Relaxed point defects in Ag2HgGeTeSe3 (P1)

Each is one defect in a periodic cell, named by the atoms that it adds and removes. Nearby atoms may have rearranged, and its site needn't be the most stable one. Unless it was free, the lattice is the bulk crystal's, which may come from another functional.

One Ag vacancy (Ag15Ge8Hg8Se24Te8), relaxed in r2SCAN:
63
Lattice="-0.0298 12.4635 0.1053 -6.075 -0.0823 -11.6637 -12.0971 -18.667 -0.1635" pbc="T T T"
Hg -15.279 -3.344 -11.562
Hg -8.874 -3.251 -11.533
Se -16.704 -17.554 -10.362
Te -7.477 -1.176 -10.415
Te -13.72 -1.436 -10.268
Se -16.597 -11.003 -10.164
Te -13.637 -7.706 -10.212
Se -10.522 -4.831 -10.152
Te -7.634 4.727 -10.155
Se -10.589 1.393 -10.027
Ge -15.247 -12.464 -8.849
Ge -15.253 -6.226 -8.796
Ge -9.155 -6.247 -8.793
Ag -12.202 -3.237 -8.797
Ge -9.142 -0.037 -8.765
Ag -6.04 2.848 -8.792
Ag -6.234 9.355 -8.769
Ag -12.189 -9.518 -8.694
Se -10.512 -7.707 -7.47
Se -7.701 -4.871 -7.471
Se -10.471 -1.564 -7.473
Se -13.791 -11.219 -7.404
Se -13.832 -4.865 -7.421
Se -4.505 4.677 -7.423
Se -7.752 1.324 -7.346
Se -4.466 10.919 -7.324
Ag -15.031 -15.472 -6.113
Ag -14.942 -9.273 -6.102
Ag -8.883 -3.055 -5.997
Ag -8.919 3.237 -5.985
Hg -11.992 -12.663 -5.882
Hg -12.152 -6.308 -5.832
Hg -6.023 -0.115 -5.818
Hg -6.062 6.129 -5.785
Te -10.598 -10.719 -4.459
Te -10.619 -4.513 -4.377
Se -13.575 -14.173 -4.342
Se -13.618 -7.927 -4.285
Se -7.529 -7.898 -4.275
Te -4.553 1.678 -4.278
Te -4.596 7.95 -4.292
Se -7.521 -1.682 -4.23
Ge -12.193 -15.573 -2.968
Ge -12.194 -9.318 -2.939
Ge -6.136 -3.086 -2.866
Ag -9.249 -6.406 -2.836
Ag -9.139 -0.06 -2.846
Ge -6.16 3.144 -2.847
Ag -3.127 6.116 -2.816
Ag -2.973 -0.027 -2.704
Se -10.739 -14.194 -1.647
Se -7.515 -4.581 -1.613
Se -11.026 -7.864 -1.465
Se -4.657 -1.796 -1.502
Se -7.505 1.68 -1.523
Se -4.726 4.464 -1.455
Se -1.43 7.812 -1.516
Se -1.204 1.532 -1.399
Ag -11.915 -12.333 -0.201
Hg -9.152 -9.227 -0.191
Ag -5.929 -6.096 -0.202
Ag -5.844 0.116 -0.184
Hg -2.977 2.928 -0.04
